Relaxed structures from a DFT study of interstitial H near the interface of amorphous Al2O3 on amorphous InGaZnO4

They can include metastable forms and reference structures, such as a clean host or a free molecule. Learned potentials proposed many of the starting structures, and made any amorphous part.

A periodic cell (Al52Ga20HIn20O158Zn20, charge -1), relaxed in r2SCAN:
271
Lattice="11 0 0 0 11 0 0 0 25.6374" pbc="T T T"
O 7.562 9.463 0.223
O 0.266 9.907 0.206
Ga 8.292 3.744 0.303
In 2.551 3.905 0.49
Zn 6.944 0.244 0.659
Zn 3.564 0.489 0.691
O 5.665 7.214 0.729
In 3.443 7.46 0.935
Ga 5.685 5.239 1.085
O 8.946 5.325 1.061
In 10.923 6.109 1.141
O 1.34 7.706 1.061
In 9.401 9.056 1.08
O 5.825 3.202 1.16
O 3.819 5.397 1.25
O 3.096 2.17 1.624
O 9.088 2.649 1.574
Zn 10.989 2.858 1.65
O 3.367 9.689 1.558
O 0.416 0.939 1.722
Zn 1.472 9.636 1.813
O 0.951 4.447 2.135
O 5.767 0.273 2.267
H 5.232 7.429 2.312
O 9.689 7.489 2.541
O 8.832 10.569 2.474
Ga 5.825 2.089 2.572
O 6.429 5.533 2.839
Zn 8.462 5.772 2.966
O 4.558 7.641 3.021
Ga 10.417 0.26 3.108
Ga 2.886 2.011 3.432
In 4.371 9.915 3.429
Zn 8.887 2.845 3.502
O 0.452 9.686 3.482
O 1.188 6.72 3.626
O 7.211 2.014 3.775
O 4.638 2.66 3.893
Ga 1.394 4.861 3.925
Zn 5.118 4.679 4.036
Ga 10.813 7.92 3.968
O 2.935 0.317 4.08
O 9.415 4.522 4.224
In 7.492 10.905 4.197
O 1.659 2.995 4.325
Zn 3 7.045 4.304
O 6.107 9.39 4.414
O 10.134 1.45 4.476
O 3.287 5.148 4.507
In 6.196 7.35 4.577
O 3.13 8.786 5.013
Zn 1.694 10.107 5.013
O 8.082 6.839 5.11
Ga 5.716 2.385 5.535
O 8.864 10.042 5.542
Zn 0.144 2.968 5.628
O 6.264 4.166 5.562
O 0.91 4.921 5.833
O 10.775 8.087 5.766
O 6.591 0.854 5.938
In 8.436 4.895 6.03
O 5.031 6.763 6.191
In 2.822 4.047 6.373
In 9.849 0.57 6.528
O 4.126 2.303 6.579
In 8.813 8.228 6.7
O 0.933 10.73 6.704
Zn 0.384 6.507 6.772
O 9.683 2.713 6.972
In 3.885 8.289 6.971
Zn 2.71 0.918 7.102
O 1.478 2.546 7.158
O 4.153 10.38 7.323
Zn 5.705 5.351 7.434
O 9.539 6.252 7.456
O 1.816 7.68 7.615
In 6.375 10.804 7.689
O 7.465 4.465 7.848
O 7.059 8.786 7.788
Ga 0.855 9.287 7.893
O 4.017 4.489 8.036
O 8.449 0.431 8.15
In 8.083 2.56 8.519
O 6.067 1.876 8.627
Ga 4.398 2.698 8.556
O 10.141 9.006 8.583
In 0.258 3.073 8.793
O 3.305 1.173 9.114
Zn 8.606 5.513 9.07
O 4.212 8.325 9.093
Ga 3.876 10.223 9.236
O 5.939 6.102 9.313
O 1.956 9.756 9.368
O 10.927 1.11 9.476
Zn 2.283 7.604 9.612
O 9.459 3.792 9.67
In 6.333 8.143 9.661
O 5.682 10.411 9.855
O 1.715 3.882 10.023
In 9.33 10.941 10.022
Zn 1.614 0.523 10.094
Ga 10.021 7.895 10.131
O 8.35 7.065 10.252
O 4.558 3.394 10.398
Ga 4.71 5.264 10.364
O 0.526 6.922 10.4
Zn 6.087 1.305 10.556
O 8.038 1.531 10.6
O 3.215 6.38 10.788
Ga 2.897 2.976 11.195
O 9.809 9.365 11.301
In 1.239 5.314 11.606
O 2.167 1.376 11.694
In 9.196 2.864 11.707
O 3.396 9.343 11.827
O 5.446 5.913 12.05
Zn 7.537 6.272 11.964
Ga 4.237 7.497 11.98
O 5.907 8.47 11.981
O 5.201 1.222 12.249
O 10.963 3.682 12.26
Zn 5.039 10.317 12.324
O 8.117 4.526 12.409
O 2.847 4.19 12.555
O 10.108 1.068 12.75
Ga 0.931 1.261 13.031
Ga 9.808 8.924 13.094
O 8.317 7.734 13.233
Ga 2.298 9.114 13.31
Zn 4.357 4.878 13.427
O 0.558 8.268 13.431
O 3.261 7.348 13.514
Ga 5.923 2.024 13.693
O 0.638 5.593 13.672
O 7.775 2.173 13.792
Ga 6.7 8.431 13.764
O 1.523 10.744 13.901
O 5.869 3.828 14.045
Al 0.06 3.986 14.037
Al 7.75 4.045 14.061
O 6.271 10.187 14.061
O 0.973 2.501 14.347
O 9.491 9.924 14.59
Al 0.666 6.98 14.657
In 9.31 1.053 14.771
O 9.447 3.811 14.843
O 7.469 5.565 15.045
O 3.117 9.234 15.111
O 5.739 7.597 15.223
O 4.122 5.69 15.345
Al 3.652 7.507 15.318
O 5.316 1.437 15.387
O 10.218 7.23 15.617
Al 1.938 10.437 15.632
Al 6.194 10.92 15.659
O 3.069 3.393 15.831
Al 5.824 5.674 15.815
O 1.983 6.782 15.771
Al 8.654 6.481 16.035
Al 1.405 2.515 16.086
O 0.67 4.258 16.133
Al 2.457 5.045 16.08
Al 9.828 8.97 16.056
O 7.834 0.295 16.223
O 2.24 0.989 16.311
Al 4.593 2.751 16.408
O 8.187 8.23 16.36
O 0.466 9.666 16.37
O 10.527 1.864 16.482
Al 9.824 3.573 16.659
O 5.734 4.093 16.784
O 5.535 9.747 16.788
Al 6.506 8.204 16.92
O 8.067 2.807 17.228
O 8.926 5.143 17.196
O 3.967 7.664 17.288
O 6.637 6.377 17.367
Al 7.274 4.321 17.615
O 2.723 10.163 17.715
Al 7.891 1.152 17.763
Al 4.186 9.313 17.828
O 4.282 1.931 17.928
O 2.532 5.204 17.855
Al 2.624 1.049 18.145
O 1.534 2.571 18.066
Al 0.98 9.585 18.08
Al 2.723 6.877 18.307
O 10.307 3.508 18.498
O 6.474 0.538 18.636
Al 10.871 1.787 18.628
Al 1.143 4.305 18.607
O 1.363 7.946 18.554
O 10.174 9.094 18.55
O 6.732 8.494 18.706
O 0.851 0.205 18.829
O 9.305 0.815 18.758
O 0.108 5.747 18.874
Al 7.194 6.78 19.134
Al 9.449 5.042 19.201
O 7.457 4.732 19.329
O 8.93 6.83 19.323
Al 10.68 7.435 19.256
Al 5.103 1.513 19.465
O 4.543 9.35 19.616
Al 9.462 10.3 19.646
Al 6.368 9.973 19.768
O 3.319 0.891 19.892
O 3.45 6.74 19.922
O 1.865 4.244 20.325
O 5.937 6.386 20.337
O 0.427 1.919 20.445
O 5.966 2.804 20.447
O 7.974 10.166 20.498
Al 0.954 0.206 20.715
Al 4.831 7.765 20.704
Al 6.139 4.622 20.774
O 2.042 9.757 20.833
O 5.554 0.35 20.865
O 9.755 4.704 20.933
Al 3.737 10.464 20.934
Al 2.931 5.479 21.034
O 0.081 7.478 20.985
O 10.42 10.382 21.079
Al 1.286 3.007 21.461
O 6.178 8.768 21.453
O 4.36 4.586 21.631
Al 1.633 8.175 21.75
Al 6.579 1.656 21.81
Al 0.034 5.787 21.802
O 3.604 8.246 21.968
O 1.808 6.29 22.131
Al 7.564 9.611 22.123
O 8.242 2.342 22.236
O 7.161 4.86 22.296
Al 8.85 4.205 22.382
O 0.99 0.466 22.532
O 2.677 2.455 22.487
O 0.433 3.991 22.624
O 3.85 10.922 22.744
Al 4.125 3.372 22.906
Al 10.576 10.25 22.862
O 6.96 0.095 22.991
O 9.024 9.073 22.977
O 5.592 2.401 23.11
O 9.744 5.948 23.065
O 0.719 8.859 23.236
Al 2.46 0.853 23.305
Al 4.126 7.918 23.592
Al 6.547 5.75 23.71
O 4.992 6.441 23.656
Al 5.329 10.818 23.729
Al 9.23 7.462 23.755
Al 8.695 1.731 23.858
O 9.98 0.532 24.166
O 9.307 3.539 24.18
O 7.536 7.159 24.204
Al 0.096 3.922 24.318
O 5.332 9.114 24.25
O 4.043 3.471 24.671
O 2.764 8.055 24.667
O 2.155 0.522 24.967
Al 5.691 2.628 25.009
Al 0.979 8.399 24.966
O 6.672 4.6 25.088
O 5.178 0.803 25.2
O 7.486 1.95 25.158
O 0.988 5.145 25.185
O 10.226 7.662 25.205
Al 6.524 8.218 25.221
O 0.583 2.562 25.324
Al 0.441 0.731 25.497

A periodic cell (Al52Ga20HIn20O158Zn20, charge -1), relaxed in r2SCAN:
271
Lattice="11 0 0 0 11 0 0 0 25.6374" pbc="T T T"
O 0.349 9.979 0.188
O 7.558 9.386 0.273
In 2.299 3.892 0.473
O 5.683 7.003 0.621
Zn 3.563 0.573 0.708
Ga 7.888 3.868 0.685
Zn 7.135 0.241 0.798
O 6.041 3.184 1.075
O 3.631 5.411 1.056
In 9.453 9.154 1.066
O 8.815 5.407 1.172
In 10.875 6.199 1.227
In 3.53 7.563 1.167
O 1.367 7.773 1.154
O 3.109 2.278 1.603
Zn 10.764 2.983 1.568
O 3.335 9.829 1.564
O 0.318 1.079 1.667
O 8.898 2.704 1.683
Zn 1.45 9.703 1.846
O 0.811 4.491 2.183
H 6.089 6.28 2.151
O 5.81 0.318 2.322
O 8.735 10.717 2.368
Ga 5.78 2.15 2.54
O 9.645 7.624 2.572
Ga 10.327 0.39 3.047
O 6.385 5.848 2.995
Zn 8.462 5.986 3.08
O 4.316 7.747 3.115
Ga 2.829 2.115 3.413
O 0.358 9.819 3.474
In 4.251 9.938 3.485
Zn 8.824 2.944 3.627
O 1.036 6.777 3.686
O 7.106 2.158 3.831
O 4.583 2.78 3.826
Zn 4.968 4.793 3.952
Ga 1.281 4.926 3.974
Ga 10.741 8.062 4.02
O 2.864 0.422 4.062
In 7.365 10.996 4.174
O 1.605 3.064 4.344
O 9.356 4.645 4.271
Zn 2.858 7.18 4.31
O 10.071 1.533 4.458
O 3.173 5.246 4.516
In 6.028 7.468 4.518
O 5.966 9.518 4.548
Zn 1.585 10.291 5.028
O 7.959 6.979 5.079
O 2.93 8.912 5.126
O 8.789 10.09 5.433
Ga 5.721 2.511 5.477
O 6.169 4.328 5.482
Zn 0.129 3.002 5.679
O 10.696 8.189 5.823
O 0.843 4.968 5.894
O 6.604 0.992 5.97
In 8.307 5.046 6.016
O 4.956 6.862 6.198
In 2.791 4.127 6.384
In 9.757 0.597 6.469
O 4.131 2.397 6.551
In 8.705 8.314 6.673
O 0.825 10.817 6.741
Zn 0.288 6.567 6.791
O 9.692 2.698 7.002
In 3.793 8.363 6.984
Zn 2.704 0.994 7.113
O 1.483 2.594 7.176
O 4.108 10.465 7.343
Zn 5.637 5.438 7.397
O 9.417 6.341 7.447
O 1.732 7.718 7.649
In 6.303 10.874 7.671
O 7.383 4.465 7.803
O 7.002 8.869 7.806
Ga 0.786 9.335 7.882
O 8.408 0.443 8.118
O 3.988 4.551 8.06
In 8.053 2.573 8.484
Ga 4.385 2.75 8.539
O 6.038 1.899 8.64
O 10.085 9.062 8.618
In 0.223 3.101 8.8
Zn 8.497 5.538 9.049
O 3.269 1.246 9.137
O 4.159 8.384 9.091
O 5.924 6.155 9.285
Ga 3.828 10.285 9.256
O 1.907 9.818 9.358
O 10.858 1.199 9.617
O 9.393 3.83 9.633
Zn 2.244 7.668 9.627
In 6.286 8.196 9.668
O 5.619 10.452 9.898
O 1.72 3.898 9.996
In 9.295 10.911 9.966
Zn 1.561 0.565 10.117
Ga 9.985 7.9 10.134
Ga 4.689 5.29 10.317
O 8.313 7.08 10.255
O 4.567 3.419 10.386
O 0.504 6.95 10.413
Zn 6.059 1.353 10.568
O 8.015 1.506 10.588
O 3.202 6.411 10.768
Ga 2.896 2.974 11.163
O 9.791 9.373 11.307
In 9.195 2.838 11.644
In 1.274 5.341 11.578
O 2.177 1.383 11.719
O 3.378 9.339 11.838
Zn 7.525 6.239 11.948
O 5.442 5.914 12.017
Ga 4.229 7.498 11.979
O 5.893 8.476 11.974
O 10.952 3.711 12.149
O 5.196 1.236 12.273
Zn 5.04 10.326 12.291
O 8.13 4.496 12.405
O 2.858 4.199 12.517
O 10.134 1.134 12.803
Ga 0.961 1.273 13.075
Ga 9.805 8.88 13.078
O 8.309 7.698 13.223
Ga 2.29 9.104 13.321
Zn 4.37 4.865 13.397
O 0.563 8.233 13.432
O 3.263 7.325 13.514
Ga 5.927 2.022 13.719
O 0.68 5.542 13.692
O 7.777 2.166 13.844
Ga 6.7 8.416 13.751
Al 0.014 3.957 13.891
O 1.503 10.732 13.927
O 5.877 3.832 14.048
Al 7.775 4.024 14.061
O 6.281 10.171 14.06
O 1.016 2.587 14.344
O 9.49 9.89 14.563
Al 0.687 6.941 14.658
In 9.309 1.018 14.78
O 9.499 3.845 14.837
O 7.485 5.527 15.055
O 3.098 9.202 15.116
O 5.75 7.567 15.211
O 4.135 5.658 15.339
Al 3.665 7.478 15.315
O 5.332 1.409 15.404
O 10.23 7.191 15.601
Al 1.923 10.401 15.655
Al 6.212 10.89 15.663
Al 5.835 5.618 15.805
O 1.996 6.743 15.783
O 3.075 3.354 15.858
Al 8.677 6.433 16.037
Al 9.824 8.93 16.015
Al 1.394 2.488 16.105
Al 2.498 5.015 16.1
O 7.857 0.233 16.238
O 2.23 0.957 16.315
O 10.537 1.836 16.416
Al 4.595 2.705 16.429
O 0.713 4.225 16.407
O 8.203 8.184 16.357
O 0.441 9.635 16.392
Al 9.859 3.535 16.667
O 5.742 4.044 16.793
O 5.547 9.716 16.788
Al 6.514 8.162 16.904
O 8.09 2.751 17.194
O 8.947 5.099 17.203
O 3.99 7.643 17.272
O 6.652 6.333 17.362
Al 7.303 4.264 17.59
O 2.717 10.118 17.714
Al 7.929 1.105 17.77
Al 4.196 9.287 17.824
O 4.278 1.855 17.933
O 2.62 5.182 17.868
O 1.533 2.489 18.114
Al 0.963 9.534 18.101
Al 2.615 0.991 18.156
Al 2.752 6.857 18.295
O 10.283 3.437 18.537
Al 1.154 4.28 18.48
O 6.507 0.491 18.645
O 1.373 7.896 18.553
O 10.193 9.043 18.621
Al 10.904 1.758 18.744
O 6.771 8.453 18.689
O 9.339 0.781 18.784
O 0.864 0.147 18.879
O 0.121 5.696 18.882
Al 7.217 6.742 19.116
Al 9.476 4.983 19.218
O 7.476 4.636 19.311
Al 10.7 7.381 19.287
O 8.943 6.759 19.36
Al 5.104 1.436 19.454
O 4.572 9.29 19.612
Al 9.502 10.271 19.692
Al 6.41 9.908 19.759
O 3.311 0.82 19.913
O 3.48 6.735 19.905
O 1.915 4.205 20.262
O 5.952 6.317 20.294
O 5.94 2.714 20.446
O 0.47 1.869 20.526
O 8 10.136 20.522
Al 6.134 4.539 20.676
Al 4.866 7.712 20.684
Al 1.024 0.142 20.75
O 5.54 0.252 20.848
O 2.1 9.665 20.87
O 9.786 4.644 20.976
Al 2.961 5.442 20.972
O 0.113 7.412 21.013
Al 3.778 10.4 20.954
O 10.471 10.345 21.116
Al 1.384 3.002 21.45
O 6.25 8.657 21.43
O 4.403 4.576 21.603
Al 6.536 1.497 21.81
Al 0.113 5.724 21.835
Al 1.675 8.105 21.781
O 3.704 8.136 22.026
O 8.216 2.11 22.136
O 7.222 4.761 22.14
O 1.901 6.267 22.113
Al 7.597 9.537 22.137
Al 8.777 3.859 22.172
O 2.776 2.42 22.486
O 1.079 0.381 22.558
O 0.635 4.039 22.618
O 3.885 10.832 22.785
Al 4.195 3.372 22.883
Al 10.644 10.213 22.896
O 9.086 9.06 23
O 6.896 10.966 22.985
O 5.613 2.348 23.099
O 10.036 5.963 23.239
Al 2.531 0.836 23.309
O 0.774 8.79 23.288
Al 6.762 5.702 23.537
Al 4.162 7.799 23.659
O 5.075 6.254 23.773
Al 9.376 7.467 23.782
Al 5.338 10.682 23.806
Al 8.768 1.735 23.853
O 9.303 3.484 23.876
O 7.63 7.124 24.116
O 10.042 0.532 24.156
Al 10.935 4.172 24.21
O 5.385 8.97 24.278
O 4.174 3.646 24.675
O 2.848 7.967 24.776
Al 5.823 2.487 24.946
O 6.714 4.504 24.862
O 2.17 0.731 24.983
Al 1.062 8.383 25.039
O 7.544 1.796 25.122
O 5.157 0.771 25.195
O 0.873 5.262 25.23
Al 6.605 8.103 25.246
O 0.461 2.73 25.287
O 10.25 7.724 25.296
Al 0.44 0.841 25.463
Ga 5.025 5.275 25.519

A periodic cell (Al52Ga20HIn20O158Zn20, charge +1), relaxed in HSE06:
271
Lattice="11 0 0 0 11 0 0 0 25.6374" pbc="T T T"
O 0.274 9.96 0.233
O 7.533 9.397 0.318
In 2.318 3.889 0.495
Zn 6.851 0.194 0.592
Ga 7.919 3.738 0.606
O 5.656 7.043 0.631
Zn 3.605 0.548 0.697
O 6.07 3.16 1.093
O 8.849 5.297 1.095
O 3.622 5.431 1.057
In 10.862 6.161 1.143
O 1.337 7.743 1.137
In 9.41 9.132 1.131
In 3.508 7.574 1.169
O 3.086 2.262 1.588
Zn 10.773 2.934 1.59
O 3.319 9.78 1.559
O 0.341 1.035 1.698
O 8.908 2.645 1.711
Zn 1.445 9.69 1.824
O 5.563 0.343 2.094
O 0.793 4.477 2.193
H 6.078 6.321 2.207
Ga 5.827 2.085 2.529
O 9.685 7.525 2.569
O 8.847 10.527 2.645
O 6.411 5.908 3.041
Zn 8.466 5.868 2.954
Ga 10.416 0.352 3.12
O 4.384 7.779 3.117
Ga 2.907 2.06 3.395
In 4.37 9.957 3.404
O 0.447 9.758 3.51
Zn 8.794 2.856 3.64
O 1.157 6.744 3.703
O 4.65 2.741 3.817
O 7.105 1.942 3.855
Zn 5.038 4.753 3.995
Ga 1.35 4.887 3.951
Ga 10.826 7.98 3.978
O 2.954 0.37 4.056
O 1.704 3.015 4.342
O 9.198 4.603 4.264
Zn 2.962 7.156 4.331
O 6.142 9.584 4.402
O 10.082 1.53 4.464
O 3.231 5.206 4.528
In 6.091 7.542 4.522
In 7.662 10.971 4.48
Zn 1.692 10.193 5.007
O 7.954 7.053 5.205
O 3.072 8.869 5.185
Ga 5.77 2.409 5.488
O 6.219 4.225 5.488
Zn 0.126 2.808 5.638
O 0.824 4.844 5.831
O 10.747 8.092 5.773
O 8.958 10.18 5.878
In 8.251 5.1 5.999
O 6.744 1.004 6.151
O 5.061 6.845 6.189
In 2.782 3.971 6.28
O 4.157 2.279 6.509
Zn 0.341 6.473 6.711
In 8.812 8.267 6.779
O 1.005 10.697 6.768
In 3.905 8.307 7.021
In 9.967 0.446 7.149
Zn 2.788 0.886 7.096
O 9.745 2.547 7.136
O 1.492 2.498 7.153
Zn 5.62 5.38 7.429
O 9.484 6.262 7.424
O 4.252 10.384 7.388
O 1.845 7.582 7.62
O 7.427 4.469 7.804
Ga 0.922 9.179 7.845
In 6.412 10.852 7.83
O 3.951 4.464 7.931
O 7.056 8.83 7.873
In 8.037 2.586 8.539
Ga 4.362 2.719 8.506
O 10.207 8.937 8.485
O 8.39 0.407 8.553
O 6.031 1.933 8.681
In 0.242 3.07 8.763
Zn 8.572 5.54 9.036
O 3.297 1.184 9.087
O 4.226 8.321 9.119
O 10.885 1.018 9.303
O 5.894 6.086 9.321
O 1.985 9.726 9.336
Ga 3.89 10.214 9.273
O 9.455 3.842 9.638
Zn 2.256 7.582 9.625
In 6.31 8.124 9.679
Zn 1.597 0.515 9.985
O 1.624 3.915 10.013
O 5.637 10.452 9.965
Ga 9.992 7.972 10.091
O 8.328 7.101 10.22
O 4.473 3.42 10.357
Ga 4.686 5.273 10.414
O 0.471 6.967 10.424
In 9.339 0.264 10.524
Zn 5.988 1.443 10.6
O 7.922 1.799 10.718
O 3.186 6.387 10.805
Ga 2.817 3.005 11.162
O 9.738 9.391 11.295
O 2.075 1.394 11.596
In 1.203 5.356 11.623
In 9.151 3.116 11.697
O 3.398 9.335 11.839
Zn 7.492 6.376 11.982
Ga 4.213 7.5 12.004
O 5.912 8.433 11.977
O 5.402 5.912 12.067
O 5.166 1.242 12.3
O 10.948 3.723 12.29
Zn 5.054 10.325 12.277
O 10.082 1.045 12.48
O 2.81 4.198 12.529
O 8.069 4.654 12.471
Ga 0.886 1.236 12.962
Ga 9.797 8.914 13.087
O 8.29 7.781 13.246
Ga 2.284 9.114 13.311
Zn 4.324 4.845 13.447
O 0.534 8.274 13.424
O 3.23 7.355 13.524
Ga 5.934 2.018 13.727
O 0.623 5.614 13.666
O 7.794 2.199 13.796
Ga 6.673 8.454 13.8
O 1.482 10.743 13.864
O 5.861 3.821 14.052
Al 0.054 4.008 14.088
Al 7.72 4.081 14.097
O 6.251 10.203 14.071
O 0.85 2.426 14.314
O 9.494 9.989 14.541
Al 0.643 6.992 14.66
In 9.276 1.089 14.784
O 9.415 3.848 14.846
O 7.434 5.581 15.081
O 3.055 9.232 15.109
O 5.714 7.604 15.231
O 4.097 5.687 15.34
Al 3.611 7.507 15.328
O 5.323 1.446 15.409
O 10.177 7.257 15.586
Al 1.877 10.435 15.612
Al 6.178 10.922 15.683
O 3.04 3.372 15.795
Al 5.791 5.691 15.84
O 1.952 6.77 15.775
O 0.655 4.24 16.03
Al 9.789 8.998 16.004
Al 1.361 2.493 16.055
Al 2.43 5.028 16.06
Al 8.628 6.498 16.055
O 7.825 0.296 16.228
O 2.195 0.975 16.296
O 8.162 8.26 16.338
O 10.479 1.869 16.441
Al 4.568 2.757 16.41
O 0.41 9.679 16.371
Al 9.791 3.569 16.66
O 5.706 4.104 16.798
O 5.509 9.744 16.798
Al 6.487 8.211 16.927
O 8.055 2.814 17.215
O 8.932 5.153 17.2
O 3.94 7.659 17.268
O 6.645 6.385 17.371
Al 7.27 4.334 17.594
O 2.688 10.155 17.711
Al 7.892 1.158 17.769
O 2.494 5.188 17.829
Al 4.149 9.305 17.822
O 4.242 1.913 17.912
O 1.499 2.563 18.041
Al 2.588 1.033 18.128
Al 0.94 9.576 18.08
Al 2.69 6.865 18.279
O 10.304 3.51 18.493
O 1.338 7.935 18.536
O 6.47 0.538 18.63
Al 1.155 4.287 18.646
O 10.175 9.094 18.607
Al 10.872 1.794 18.68
O 6.732 8.487 18.702
O 0.838 0.199 18.845
O 9.306 0.834 18.772
O 0.126 5.728 18.941
Al 7.201 6.782 19.136
Al 9.457 5.039 19.214
O 7.455 4.71 19.311
O 8.934 6.811 19.339
Al 10.685 7.434 19.294
Al 5.076 1.494 19.433
O 4.532 9.331 19.608
Al 9.477 10.32 19.671
Al 6.37 9.956 19.758
O 3.282 0.877 19.882
O 3.451 6.739 19.878
O 1.947 4.202 20.307
O 5.934 6.368 20.317
O 5.922 2.774 20.424
O 0.466 1.923 20.471
O 7.973 10.172 20.492
Al 0.988 0.19 20.723
Al 6.123 4.59 20.693
Al 4.83 7.754 20.674
O 5.513 0.318 20.834
O 2.069 9.712 20.865
Al 3.737 10.463 20.909
O 9.765 4.676 20.96
Al 2.949 5.49 21.004
O 0.084 7.473 21.018
O 10.439 10.398 21.101
O 6.199 8.735 21.424
Al 1.363 3 21.476
O 4.386 4.622 21.631
Al 6.529 1.572 21.778
Al 0.062 5.77 21.834
Al 1.643 8.145 21.779
O 3.659 8.119 22.022
O 8.207 2.18 22.136
O 1.843 6.29 22.108
Al 7.583 9.582 22.106
Al 8.787 3.937 22.21
O 7.213 4.807 22.153
O 1.036 0.45 22.532
O 2.746 2.444 22.528
O 0.578 4.043 22.61
O 3.84 10.852 22.734
Al 4.169 3.402 22.886
Al 10.616 10.249 22.877
O 6.901 0.021 22.957
O 9.054 9.095 22.986
O 5.596 2.398 23.073
O 9.944 6.003 23.191
Al 2.494 0.837 23.31
O 0.749 8.84 23.297
Al 6.739 5.731 23.55
Al 4.13 7.834 23.66
Al 5.313 10.709 23.696
Al 8.749 1.744 23.825
O 5.056 6.296 23.797
Al 9.333 7.504 23.772
O 9.3 3.492 23.919
O 7.594 7.159 24.13
O 10.023 0.543 24.157
Al 10.965 4.069 24.23
O 5.364 9.019 24.262
O 4.159 3.663 24.686
O 2.821 7.992 24.782
Al 5.798 2.558 24.913
O 6.668 4.513 24.863
O 2.155 0.643 24.985
Al 1.025 8.402 25.039
O 5.157 0.794 25.095
O 7.531 1.867 25.106
O 0.879 5.199 25.213
Al 6.566 8.133 25.238
O 0.484 2.677 25.313
O 10.205 7.731 25.299
Al 0.432 0.803 25.482
Ga 5.012 5.321 25.516
